Relaxed structures from a DFT study of Gd on Hf's site in HfZrO4 (P-1)

They can include metastable forms and reference structures, such as a clean host or a free molecule. Learned potentials proposed many of the starting structures, and made any amorphous part.

A periodic cell (GdHf11O48Zr12, charge -1), relaxed in r2SCAN:
72
Lattice="-6.0065 5.1987 -5.2178 -6.0416 -5.2094 -5.2139 -3.3502 0.0228 10.493" pbc="T T T"
O -8.511 -0.891 -6.965
Zr -10.252 0.207 -6.716
Hf -7.36 -2.404 -6.293
Hf -7.338 2.823 -6.295
O -9.073 1.76 -6.019
O -10.926 -1.282 -5.301
O -6.356 -3.988 -5.17
O -11.381 1.285 -5.057
O -6.265 1.31 -5.09
O -8.102 -1.773 -4.362
O -8.086 3.463 -4.397
Hf -9.834 -2.817 -4.108
Hf -9.819 2.399 -4.111
Zr -12.052 -0.221 -3.668
Zr -6.939 -0.204 -3.676
O -8.657 0.881 -3.412
O -10.467 -1.359 -2.694
O -5.308 3.84 -2.707
O -5.409 -1.262 -2.608
O -10.945 1.358 -2.472
O -5.833 1.379 -2.481
O -5.899 -3.893 -2.399
O -12.771 -0.88 -1.752
O -7.694 -0.882 -1.753
O -2.507 -0.865 -1.784
O -7.622 4.325 -1.772
Zr -14.499 0.245 -1.473
Zr -9.384 0.226 -1.479
Zr -4.248 0.225 -1.501
Hf -6.478 -2.377 -1.052
Hf -6.456 2.821 -1.065
O -8.209 -3.44 -0.782
O -8.177 1.747 -0.783
O -3.071 1.773 -0.806
O -10.036 -1.279 -0.079
O -4.892 -1.271 -0.065
O -5.374 1.279 0.137
O -10.49 1.282 0.157
O -7.189 3.451 0.842
O -12.329 -1.773 0.868
O -7.218 -1.743 0.851
Hf -8.948 -2.805 1.121
Hf -8.931 2.407 1.116
Zr -0.878 -0.21 1.524
Zr -11.155 -0.226 1.584
Zr -6.031 -0.209 1.555
O -7.798 -4.354 1.783
O -7.766 0.883 1.815
O -2.636 0.863 1.793
O -12.872 0.756 1.887
O -9.559 -1.346 2.537
O -4.442 -1.347 2.527
O -9.552 3.861 2.547
O -10.074 -3.813 2.751
O -10.065 1.379 2.779
O -4.935 1.365 2.75
O -6.749 -0.847 3.472
Zr -3.333 0.234 3.727
Zr -8.492 0.251 3.749
Hf -5.561 -2.367 4.158
Hf -5.566 2.824 4.169
O -7.257 -3.467 4.34
O -7.291 1.759 4.456
O -3.917 -1.256 5.121
O -9.225 -1.175 5.131
O -9.097 3.937 5.168
O -4.479 1.292 5.358
O -6.175 -1.703 6.03
Gd -8.049 -2.758 6.388
Hf -8.034 2.409 6.368
Zr -5.109 -0.189 6.778
O -6.882 0.872 7.058

A periodic cell (GdHf11O48Zr12, charge +1), relaxed in r2SCAN:
72
Lattice="-6.0065 5.1987 -5.2178 -6.0416 -5.2094 -5.2139 -3.3502 0.0228 10.493" pbc="T T T"
O -8.599 -0.753 -7.143
Zr -10.351 0.137 -6.557
Hf -7.422 -2.365 -6.333
Hf -7.386 2.795 -6.29
O -9.137 1.753 -6.084
O -6.371 -3.944 -5.182
O -10.959 -1.285 -5.242
O -6.279 1.296 -5.1
O -11.407 1.278 -5.001
O -8.168 -1.678 -4.453
O -8.111 3.469 -4.399
Hf -9.836 -2.81 -4.086
Gd -4.749 -2.657 -4.088
Hf -9.832 2.418 -4.099
Zr -6.969 -0.177 -3.681
Zr -12.081 -0.216 -3.587
O -8.667 0.902 -3.404
O -10.487 -1.352 -2.669
O -5.253 3.89 -2.705
O -5.443 -1.218 -2.576
O -5.842 1.411 -2.478
O -5.721 -3.9 -2.408
O -10.93 1.393 -2.428
O -7.73 -0.935 -1.79
O -2.508 -0.84 -1.751
O -7.589 4.329 -1.795
O -12.811 -0.945 -1.732
Zr -9.367 0.222 -1.482
Zr -4.255 0.237 -1.477
Zr -14.548 0.153 -1.392
Hf -6.467 -2.355 -1.019
Hf -6.476 2.81 -1.043
O -8.153 1.73 -0.751
O -3.111 1.832 -0.83
O -8.132 -3.497 -0.706
O -10.029 -1.279 -0.071
O -4.9 -1.269 -0.041
O -10.433 1.288 0.161
O -5.371 1.284 0.171
O -13.047 0.611 0.495
O -7.236 -1.693 0.838
O -12.299 -1.823 0.913
O -7.218 3.501 0.85
Hf -8.924 -2.825 1.158
Hf -8.904 2.409 1.157
Zr -11.085 -0.256 1.47
Zr -0.871 -0.215 1.513
Zr -6.027 -0.212 1.584
O -2.571 0.936 1.828
O -7.741 0.902 1.879
O -7.745 -4.254 1.976
O -9.593 -1.338 2.52
O -4.409 -1.317 2.549
O -9.545 3.869 2.592
O -10.086 -3.82 2.781
O -4.911 1.348 2.78
O -10.104 1.362 2.757
O -6.785 -0.971 3.504
Zr -3.287 0.261 3.742
Zr -8.499 0.254 3.761
Hf -5.405 -2.302 4.201
Hf -5.566 2.789 4.19
O -7.278 1.713 4.492
O -7.077 -3.633 4.554
O -9.242 -1.19 5.122
O -3.88 -1.24 5.142
O -9.146 3.889 5.197
O -4.44 1.29 5.382
O -6.106 -1.78 6.108
Hf -8.034 2.396 6.387
Zr -5.119 -0.17 6.814
O -6.909 0.829 7.063

A periodic cell (GdHf23O96Zr24, charge -1), relaxed in r2SCAN:
144
Lattice="4.2063 -10.4216 -5.2528 -4.2767 -10.3946 5.2606 -6.9153 -0.0147 -10.4522" pbc="T T T"
Zr -3.591 -10.645 -14.179
O -2.562 -9.124 -12.887
O -4.342 -11.319 -12.257
O -4.374 -6.116 -12.249
Zr -0.907 -10.221 -11.989
Hf -3.157 -12.816 -11.551
Hf -3.148 -7.603 -11.541
O -4.878 -13.884 -11.259
O -4.872 -8.683 -11.254
O -6.831 -16.814 -10.602
O -6.72 -11.688 -10.558
O -1.58 -11.711 -10.577
O -6.712 -6.495 -10.554
O -6.661 -1.306 -10.559
O -2.037 -9.143 -10.328
O -3.902 -12.161 -9.648
O -3.891 -6.96 -9.644
Hf -5.627 -13.232 -9.354
Hf -5.614 -8.037 -9.361
Hf -0.475 -8.034 -9.381
Hf -5.589 -2.83 -9.363
Gd -5.646 -18.399 -9.336
Zr -7.888 -15.822 -8.908
Zr -2.701 -15.834 -8.948
Zr -7.847 -10.64 -8.922
Zr -2.704 -10.642 -8.942
Zr -7.833 -5.436 -8.918
Zr -2.684 -5.444 -8.94
O -4.464 -14.754 -8.656
O 0.69 -9.554 -8.685
O -4.428 -9.543 -8.659
O -4.42 -4.351 -8.663
O -1.118 -11.771 -7.965
O -6.243 -6.57 -7.951
O -1.097 -6.577 -7.96
O -6.248 -11.762 -7.946
O -6.228 -1.383 -7.938
O -6.363 -16.873 -7.837
O -1.615 -14.251 -7.722
O -6.772 -14.233 -7.706
O -6.726 -9.065 -7.73
O -1.607 -9.064 -7.723
O -6.728 -3.862 -7.711
O -3.456 -16.496 -7.025
O -8.569 -11.302 -7.01
O -3.421 -11.288 -7.017
O 1.709 -11.282 -7.034
O -8.554 -6.074 -7.005
O -3.394 -6.085 -7.021
Zr -0.026 -10.193 -6.753
Zr -5.188 -15.394 -6.73
Zr -5.158 -10.193 -6.737
Zr -5.131 -4.986 -6.738
Hf -2.286 -18.006 -6.324
Hf -7.402 -12.795 -6.292
Hf -2.259 -12.8 -6.311
Hf -7.361 -7.59 -6.315
Hf -2.237 -7.603 -6.311
O -9.056 -8.694 -6.133
O 1.138 -8.653 -6.061
O -4.008 -19.072 -6.034
O -9.122 -13.878 -6.005
O -3.975 -13.869 -6.027
O -3.952 -8.678 -6.031
O -3.936 -3.476 -6.02
O -0.716 -16.895 -5.352
O -5.716 -6.476 -5.351
O -5.836 -16.897 -5.297
O -5.817 -11.699 -5.33
O -0.689 -11.69 -5.343
O -0.672 -6.487 -5.342
O -6.298 -14.343 -5.094
O -1.168 -14.338 -5.11
O -6.274 -9.139 -5.107
O -1.157 -9.139 -5.109
O -6.264 -3.921 -5.098
O -1.13 -3.935 -5.112
O -3.027 -17.358 -4.417
O -8.124 -12.187 -4.38
O -3.007 -12.153 -4.408
O 2.121 -12.151 -4.434
O -2.981 -6.96 -4.405
O 2.129 -6.963 -4.422
O -7.974 -6.915 -4.449
O -2.964 -1.759 -4.397
Hf -4.73 -13.226 -4.129
Hf 0.4 -13.221 -4.146
Hf -4.719 -8.017 -4.136
Hf 0.414 -8.025 -4.141
Hf -4.692 -2.812 -4.126
Zr -1.838 -15.839 -3.707
Zr -6.943 -10.644 -3.671
Zr -1.819 -10.631 -3.702
Zr -1.802 -5.431 -3.704
O 1.56 -14.737 -3.45
O -3.568 -14.74 -3.424
O -8.656 -9.67 -3.361
O -3.552 -9.539 -3.426
O 1.574 -9.549 -3.445
O -3.536 -4.339 -3.424
O -0.258 -16.967 -2.745
O -5.345 -11.776 -2.701
O -0.238 -11.768 -2.726
O -5.34 -6.554 -2.71
O -0.229 -6.565 -2.727
O -0.766 -19.448 -2.528
O -5.869 -14.26 -2.474
O -0.745 -14.253 -2.493
O -0.727 -9.053 -2.492
O -5.852 -9.046 -2.483
O -0.719 -3.842 -2.493
O -2.566 -16.486 -1.791
O -2.536 -11.272 -1.776
O -2.518 -6.068 -1.776
O -7.639 -11.296 -1.72
Zr -4.284 -15.39 -1.498
Zr 0.834 -15.375 -1.52
Zr -4.273 -10.181 -1.503
Zr 0.863 -10.186 -1.52
Zr -4.247 -4.973 -1.497
Zr 0.862 -4.981 -1.509
Hf -1.396 -18.003 -1.082
Hf -1.372 -12.792 -1.072
Hf -1.356 -7.593 -1.077
Hf -1.332 -2.377 -1.077
Hf -6.489 -12.803 -1.048
O -3.095 -13.865 -0.791
O -3.087 -8.649 -0.808
O -3.059 -3.448 -0.796
O -4.928 -11.679 -0.083
O -0.393 -19.594 0.044
O -0.29 -14.292 0.135
O -5.405 -9.123 0.124
O -0.277 -9.124 0.12
O -0.255 -3.923 0.126
O -2.123 -12.149 0.823
O -2.112 -6.944 0.825
Hf -3.848 -13.208 1.115
Hf -3.835 -8.013 1.101
Zr -6.058 -10.615 1.549
O -2.696 -14.723 1.823
O -2.684 -9.556 1.769
O -4.481 -11.752 2.529
Zr -3.383 -10.159 3.725

A periodic cell (GdHf23O96Zr24, charge +1), relaxed in r2SCAN:
144
Lattice="4.2063 -10.4216 -5.2528 -4.2767 -10.3946 5.2606 -6.9153 -0.0147 -10.4522" pbc="T T T"
Zr -3.595 -10.655 -14.197
O -2.384 -9.139 -12.92
O -4.309 -11.312 -12.266
O -4.397 -6.122 -12.255
Zr -1.003 -10.293 -11.853
Hf -3.191 -12.845 -11.546
Hf -3.152 -7.585 -11.534
O -4.883 -13.912 -11.26
O -4.84 -8.704 -11.256
O -6.824 -16.833 -10.6
O -6.721 -11.699 -10.562
O -6.716 -6.513 -10.554
O -6.708 -1.361 -10.564
O -1.619 -11.722 -10.541
O -2.058 -9.157 -10.305
O -3.888 -6.953 -9.657
O -3.918 -12.177 -9.642
Hf -5.647 -13.232 -9.354
Hf -5.611 -8.034 -9.38
Hf -0.488 -8.024 -9.388
Hf -5.593 -2.846 -9.368
Gd -5.685 -18.282 -9.333
Zr -7.931 -15.801 -8.912
Zr -2.704 -15.821 -8.931
Zr -2.725 -10.655 -8.909
Zr -7.855 -10.634 -8.917
Zr -7.841 -5.454 -8.922
Zr -2.679 -5.436 -8.945
O -4.486 -14.783 -8.674
O 0.676 -9.55 -8.709
O -4.43 -9.542 -8.663
O -4.421 -4.355 -8.673
O -1.121 -11.788 -7.959
O -1.098 -6.577 -7.971
O -6.213 -6.538 -7.952
O -6.183 -1.35 -7.951
O -6.263 -11.746 -7.949
O -6.399 -16.852 -7.823
O -1.619 -14.269 -7.72
O -6.78 -14.228 -7.721
O -1.607 -9.065 -7.722
O -6.713 -9.027 -7.728
O -6.736 -3.852 -7.715
O 1.686 -11.313 -7.071
O -3.459 -16.485 -7.022
O -8.602 -11.359 -7.041
O -3.419 -11.289 -7.006
O -8.582 -6.192 -6.987
O -3.375 -6.054 -7.017
Zr -5.137 -10.182 -6.762
Zr -0.037 -10.2 -6.76
Zr -5.101 -4.95 -6.754
Zr -5.191 -15.391 -6.734
Hf -2.302 -18.019 -6.344
Hf -7.417 -12.823 -6.306
Hf -2.249 -12.813 -6.305
Hf -2.224 -7.594 -6.318
Hf -7.204 -7.525 -6.309
O -4.063 -19.078 -6.14
O 1.139 -8.675 -6.061
O -3.963 -3.4 -6.066
O -9.131 -13.892 -5.999
O -3.981 -13.864 -6.041
O -3.943 -8.655 -6.048
O -8.871 -8.861 -5.941
O -0.726 -16.907 -5.356
O -5.69 -6.45 -5.36
O -5.839 -16.902 -5.303
O -5.818 -11.694 -5.348
O -0.688 -11.695 -5.339
O -0.662 -6.469 -5.347
O -6.296 -14.346 -5.108
O -1.179 -14.346 -5.109
O -6.216 -9.129 -5.132
O -1.155 -9.134 -5.11
O -6.256 -3.916 -5.096
O -1.171 -3.895 -5.145
O -8.821 -9.807 -4.787
O -3.022 -1.682 -4.493
O -3.042 -17.383 -4.444
O -8.103 -12.221 -4.366
O -3.011 -12.154 -4.413
O 2.103 -12.148 -4.435
O -7.907 -6.997 -4.397
O 2.128 -6.957 -4.44
O -2.97 -6.949 -4.414
Hf -4.716 -13.246 -4.144
Hf 0.389 -13.235 -4.138
Hf -4.683 -8.004 -4.132
Hf 0.415 -8.024 -4.143
Hf -4.689 -2.821 -4.116
Zr -6.869 -10.668 -3.809
Zr -1.849 -15.859 -3.72
Zr -1.814 -10.635 -3.708
Zr -1.795 -5.417 -3.719
O -3.577 -14.754 -3.438
O 1.572 -14.745 -3.425
O -3.548 -9.525 -3.425
O 1.611 -9.524 -3.433
O -3.531 -4.322 -3.436
O -5.379 -11.756 -2.752
O -0.266 -16.98 -2.746
O -0.236 -11.769 -2.726
O -5.342 -6.564 -2.71
O -0.232 -6.562 -2.733
O -0.772 -19.473 -2.529
O -0.749 -14.262 -2.499
O -5.875 -14.233 -2.489
O -5.897 -9.063 -2.529
O -0.712 -9.06 -2.496
O -0.736 -3.836 -2.51
O -7.73 -11.168 -1.919
O -2.582 -16.493 -1.808
O -2.559 -11.286 -1.804
O -2.529 -6.083 -1.797
Zr -4.297 -15.376 -1.504
Zr 0.815 -15.387 -1.529
Zr -4.275 -10.172 -1.52
Zr 0.868 -10.193 -1.52
Zr -4.255 -4.998 -1.495
Zr 0.839 -4.986 -1.512
Hf -1.42 -18.015 -1.099
Hf -1.379 -12.785 -1.082
Hf -6.531 -12.743 -1.109
Hf -1.361 -7.596 -1.085
Hf -1.372 -2.406 -1.083
O -3.097 -13.87 -0.792
O -3.069 -8.691 -0.777
O -3.072 -3.474 -0.78
O -4.961 -11.666 -0.121
O -0.366 -19.581 0.027
O -0.304 -14.3 0.124
O -5.412 -9.118 0.105
O -0.263 -9.129 0.115
O -0.268 -3.951 0.122
O -2.162 -12.095 0.789
O -2.129 -6.926 0.801
Hf -3.869 -13.197 1.085
Hf -3.836 -8.019 1.108
Zr -6.075 -10.598 1.533
O -2.714 -14.695 1.823
O -2.626 -9.46 1.906
O -4.479 -11.738 2.519
Zr -3.421 -10.264 3.753

A periodic cell (GdHf11O48Zr12, charge +1), relaxed in HSE06:
72
Lattice="-6.0065 5.1987 -5.2178 -6.0416 -5.2094 -5.2139 -3.3502 0.0228 10.493" pbc="T T T"
O -8.618 -0.741 -7.167
Zr -10.353 0.134 -6.553
Hf -7.426 -2.361 -6.336
Hf -7.387 2.798 -6.292
O -9.142 1.743 -6.08
O -6.36 -3.95 -5.185
O -10.961 -1.28 -5.244
O -6.28 1.291 -5.097
O -11.404 1.268 -4.996
O -8.169 -1.659 -4.467
O -8.111 3.487 -4.407
Hf -9.832 -2.811 -4.085
Gd -4.745 -2.65 -4.086
Hf -9.831 2.417 -4.099
Zr -6.972 -0.174 -3.679
Zr -12.085 -0.215 -3.58
O -8.646 0.913 -3.387
O -10.501 -1.342 -2.67
O -5.27 3.898 -2.704
O -5.453 -1.207 -2.576
O -5.829 1.401 -2.473
O -5.709 -3.908 -2.405
O -10.916 1.383 -2.425
O -7.75 -0.945 -1.813
O -2.527 -0.847 -1.767
O -7.606 4.32 -1.815
O -12.829 -0.95 -1.741
Zr -9.364 0.222 -1.484
Zr -4.254 0.233 -1.481
Zr -14.551 0.152 -1.395
Hf -6.474 -2.354 -1.021
Hf -6.478 2.813 -1.047
O -3.114 1.821 -0.828
O -8.133 -3.516 -0.694
O -8.148 1.711 -0.74
O -10.033 -1.27 -0.074
O -4.906 -1.263 -0.044
O -10.427 1.277 0.164
O -5.365 1.272 0.173
O -13.033 0.627 0.51
O -7.24 -1.674 0.827
O -7.218 3.52 0.844
O -12.282 -1.832 0.912
Hf -8.924 -2.83 1.16
Hf -8.902 2.408 1.158
Zr -11.089 -0.258 1.467
Zr -0.872 -0.214 1.513
Zr -6.032 -0.21 1.586
O -2.551 0.947 1.844
O -7.723 0.91 1.896
O -7.726 -4.24 2.002
O -9.609 -1.331 2.518
O -4.425 -1.307 2.543
O -9.557 3.885 2.591
O -10.076 -3.83 2.781
O -4.897 1.339 2.78
O -10.089 1.357 2.756
O -6.799 -0.973 3.489
Zr -3.282 0.256 3.736
Zr -8.497 0.255 3.757
Hf -5.412 -2.303 4.194
Hf -5.57 2.787 4.189
O -7.283 1.699 4.498
O -7.058 -3.679 4.591
O -9.243 -1.18 5.116
O -3.883 -1.24 5.13
O -9.147 3.901 5.198
O -4.435 1.276 5.382
O -6.101 -1.763 6.101
Hf -8.031 2.394 6.389
Zr -5.124 -0.165 6.821
O -6.898 0.831 7.078

A periodic cell (GdHf11O48Zr12, charge -1), relaxed in HSE06:
72
Lattice="-6.0065 5.1987 -5.2178 -6.0416 -5.2094 -5.2139 -3.3502 0.0228 10.493" pbc="T T T"
O -8.524 -0.898 -6.979
Zr -10.249 0.202 -6.718
Hf -7.358 -2.406 -6.289
Hf -7.34 2.825 -6.296
O -9.076 1.744 -6.018
O -10.926 -1.274 -5.304
O -6.357 -4.004 -5.17
O -11.379 1.274 -5.056
O -6.263 1.303 -5.086
O -8.1 -1.76 -4.365
O -8.085 3.475 -4.403
Hf -9.833 -2.819 -4.107
Hf -9.819 2.395 -4.114
Zr -12.052 -0.219 -3.67
Zr -6.94 -0.202 -3.677
O -8.642 0.882 -3.394
O -10.479 -1.346 -2.696
O -5.321 3.852 -2.711
O -5.424 -1.242 -2.603
O -10.932 1.346 -2.468
O -5.821 1.371 -2.477
O -5.887 -3.91 -2.393
O -12.784 -0.88 -1.769
O -7.708 -0.883 -1.768
O -2.525 -0.869 -1.802
O -7.636 4.321 -1.789
Zr -14.498 0.243 -1.473
Zr -9.382 0.224 -1.478
Zr -4.248 0.225 -1.5
Hf -6.478 -2.377 -1.052
Hf -6.456 2.824 -1.064
O -8.212 -3.454 -0.778
O -8.178 1.734 -0.778
O -3.074 1.758 -0.801
O -10.038 -1.27 -0.081
O -4.895 -1.262 -0.066
O -5.373 1.27 0.14
O -10.488 1.273 0.16
O -7.214 -1.729 0.847
O -7.185 3.463 0.839
O -12.326 -1.762 0.865
Hf -8.946 -2.807 1.122
Hf -8.929 2.406 1.116
Zr -0.881 -0.209 1.523
Zr -11.158 -0.226 1.586
Zr -6.033 -0.207 1.556
O -7.784 -4.355 1.798
O -7.752 0.885 1.831
O -2.622 0.864 1.811
O -12.852 0.754 1.906
O -9.57 -1.336 2.534
O -4.455 -1.337 2.524
O -9.565 3.873 2.544
O -10.062 -3.824 2.753
O -10.054 1.369 2.781
O -4.923 1.354 2.754
O -6.764 -0.846 3.456
Zr -3.33 0.231 3.725
Zr -8.492 0.251 3.747
Hf -5.564 -2.365 4.158
Hf -5.566 2.826 4.169
O -7.263 -3.478 4.338
O -7.294 1.747 4.46
O -9.23 -1.159 5.124
O -3.916 -1.247 5.117
O -9.1 3.945 5.163
O -4.475 1.282 5.36
O -6.166 -1.681 6.024
Gd -8.051 -2.753 6.392
Hf -8.034 2.409 6.368
Zr -5.11 -0.185 6.779
O -6.869 0.875 7.075

A periodic cell (GdHf11O48Zr12, net moment 1 μB), relaxed in HSE06:
72
Lattice="-6.0065 5.1987 -5.2178 -6.0416 -5.2094 -5.2139 -3.3502 0.0228 10.493" pbc="T T T"
O -8.517 -0.882 -7.003
Zr -10.286 0.157 -6.654
Hf -7.375 -2.407 -6.29
Hf -7.348 2.831 -6.309
O -9.102 1.742 -6.104
O -10.93 -1.283 -5.286
O -6.367 -3.999 -5.164
O -6.264 1.313 -5.092
O -11.378 1.262 -5.049
O -8.105 -1.759 -4.368
O -8.096 3.462 -4.42
Hf -9.833 -2.826 -4.097
Hf -9.837 2.409 -4.118
Zr -6.955 -0.191 -3.681
Zr -12.053 -0.224 -3.648
O -8.66 0.884 -3.417
O -10.479 -1.351 -2.682
O -5.302 3.88 -2.707
O -5.432 -1.222 -2.609
O -10.939 1.348 -2.463
O -5.828 1.393 -2.487
O -5.842 -3.909 -2.401
O -12.786 -0.884 -1.758
O -7.714 -0.884 -1.772
O -2.527 -0.851 -1.798
O -7.637 4.315 -1.796
Zr -14.507 0.238 -1.464
Zr -9.38 0.226 -1.49
Zr -4.253 0.232 -1.503
Hf -6.477 -2.373 -1.059
Hf -6.47 2.817 -1.058
O -8.199 -3.471 -0.775
O -8.181 1.735 -0.779
O -3.086 1.768 -0.799
O -10.02 -1.286 -0.071
O -4.896 -1.265 -0.074
O -5.377 1.265 0.143
O -10.475 1.255 0.16
O -7.203 -1.739 0.85
O -7.184 3.459 0.843
O -12.363 -1.644 0.882
Hf -8.92 -2.838 1.123
Hf -8.926 2.416 1.116
Zr -0.896 -0.212 1.521
Zr -11.002 -0.268 1.58
Zr -6.036 -0.207 1.561
O -7.783 -4.373 1.809
O -12.843 0.707 1.826
O -7.758 0.885 1.845
O -2.625 0.86 1.814
O -9.525 -1.357 2.546
O -4.459 -1.341 2.521
O -9.569 3.865 2.552
O -10.065 -3.83 2.755
O -10.069 1.354 2.773
O -4.926 1.357 2.759
O -6.75 -0.835 3.489
Zr -3.337 0.226 3.729
Zr -8.467 0.268 3.766
Hf -5.569 -2.377 4.166
Hf -5.555 2.831 4.163
O -7.276 -3.475 4.352
O -7.28 1.768 4.485
O -3.928 -1.246 5.122
O -9.24 -1.148 5.124
O -9.111 3.947 5.171
O -4.483 1.293 5.368
O -6.156 -1.741 6.073
Gd -8.105 -2.698 6.369
Hf -8.055 2.417 6.374
Zr -5.117 -0.185 6.784
O -6.864 0.898 7.066

A periodic cell (GdHf11O48Zr12, charge +1), relaxed in DD-RSH-CAM:
72
Lattice="-6.0065 5.1987 -5.2178 -6.0416 -5.2094 -5.2139 -3.3502 0.0228 10.493" pbc="T T T"
O -8.627 -0.749 -7.182
Zr -10.352 0.132 -6.552
Hf -7.431 -2.362 -6.34
Hf -7.388 2.795 -6.29
O -9.126 1.717 -6.056
O -10.972 -1.281 -5.254
O -6.353 -3.955 -5.184
O -6.264 1.294 -5.085
O -11.392 1.263 -4.985
O -8.183 -1.639 -4.484
O -8.118 3.505 -4.426
Hf -9.827 -2.81 -4.079
Gd -4.746 -2.645 -4.086
Hf -9.826 2.417 -4.1
Zr -6.981 -0.169 -3.679
Zr -12.091 -0.219 -3.579
O -8.631 0.935 -3.363
O -10.516 -1.339 -2.674
O -5.286 3.9 -2.704
O -5.471 -1.194 -2.579
O -5.813 1.401 -2.463
O -5.696 -3.906 -2.39
O -10.902 1.378 -2.42
O -12.845 -0.963 -1.753
O -7.766 -0.959 -1.83
O -2.546 -0.876 -1.792
O -7.62 4.302 -1.833
Zr -9.36 0.225 -1.483
Zr -4.252 0.234 -1.48
Zr -14.553 0.149 -1.401
Hf -6.478 -2.35 -1.02
Hf -6.484 2.809 -1.047
O -3.1 1.797 -0.8
O -8.12 -3.532 -0.675
O -8.137 1.693 -0.72
O -10.042 -1.273 -0.082
O -4.916 -1.266 -0.049
O -10.42 1.28 0.168
O -5.353 1.274 0.184
O -13.02 0.633 0.528
O -7.25 -1.659 0.81
O -7.228 3.534 0.826
O -12.286 -1.822 0.89
Hf -8.915 -2.836 1.165
Hf -8.9 2.408 1.157
Zr -11.087 -0.264 1.458
Zr -0.872 -0.216 1.514
Zr -6.034 -0.21 1.587
O -7.71 0.926 1.913
O -2.534 0.963 1.866
O -7.716 -4.236 2.018
O -9.619 -1.334 2.507
O -4.438 -1.307 2.536
O -9.57 3.888 2.585
O -10.064 -3.836 2.786
O -4.88 1.338 2.789
O -10.077 1.353 2.763
O -6.808 -0.975 3.467
Zr -3.276 0.257 3.738
Zr -8.494 0.256 3.756
Hf -5.422 -2.303 4.186
Hf -5.576 2.782 4.188
O -7.274 1.679 4.518
O -7.059 -3.69 4.589
O -9.26 -1.177 5.107
O -3.892 -1.242 5.117
O -9.154 3.903 5.188
O -4.422 1.278 5.391
O -6.119 -1.725 6.063
Hf -8.026 2.4 6.393
Zr -5.125 -0.167 6.82
O -6.878 0.859 7.106

A periodic cell (GdHf11O48Zr12, charge -1), relaxed in DD-RSH-CAM:
72
Lattice="-6.0065 5.1987 -5.2178 -6.0416 -5.2094 -5.2139 -3.3502 0.0228 10.493" pbc="T T T"
O -8.541 -0.931 -7.005
Zr -10.242 0.199 -6.715
Hf -7.363 -2.408 -6.288
Hf -7.346 2.824 -6.297
O -9.06 1.719 -5.991
O -10.938 -1.278 -5.314
O -6.349 -4.007 -5.167
O -6.252 1.306 -5.077
O -11.367 1.276 -5.045
O -8.117 -1.736 -4.388
O -8.099 3.499 -4.428
Hf -9.829 -2.82 -4.105
Hf -9.814 2.394 -4.112
Zr -12.057 -0.22 -3.67
Zr -6.948 -0.201 -3.676
O -8.624 0.909 -3.367
O -10.495 -1.344 -2.704
O -5.337 3.856 -2.722
O -5.443 -1.23 -2.605
O -10.915 1.343 -2.459
O -5.805 1.372 -2.468
O -5.873 -3.917 -2.378
O -12.801 -0.906 -1.794
O -7.728 -0.907 -1.791
O -2.544 -0.895 -1.828
O -7.653 4.297 -1.815
Zr -14.491 0.242 -1.474
Zr -9.376 0.224 -1.476
Zr -4.245 0.225 -1.5
Hf -6.484 -2.376 -1.053
Hf -6.461 2.825 -1.066
O -8.198 -3.478 -0.754
O -8.164 1.711 -0.754
O -3.061 1.732 -0.776
O -10.05 -1.272 -0.091
O -4.907 -1.265 -0.074
O -10.475 1.275 0.17
O -5.361 1.272 0.15
O -12.341 -1.737 0.84
O -7.229 -1.705 0.823
O -7.199 3.487 0.814
Hf -8.941 -2.807 1.123
Hf -8.924 2.407 1.116
Zr -0.888 -0.209 1.521
Zr -11.162 -0.23 1.586
Zr -6.039 -0.206 1.555
O -7.766 -4.332 1.821
O -2.605 0.888 1.836
O -12.829 0.775 1.936
O -7.734 0.911 1.856
O -9.585 -1.334 2.525
O -4.471 -1.334 2.514
O -9.582 3.876 2.534
O -10.046 -3.827 2.76
O -4.907 1.349 2.764
O -10.038 1.366 2.789
O -6.781 -0.87 3.43
Zr -3.323 0.23 3.727
Zr -8.486 0.252 3.747
Hf -5.567 -2.364 4.154
Hf -5.571 2.825 4.168
O -7.243 -3.505 4.357
O -7.28 1.723 4.484
O -3.926 -1.251 5.107
O -9.245 -1.155 5.113
O -9.113 3.94 5.152
O -4.463 1.286 5.37
O -6.178 -1.645 5.993
Gd -8.048 -2.75 6.397
Hf -8.031 2.41 6.367
Zr -5.114 -0.181 6.779
O -6.851 0.902 7.101
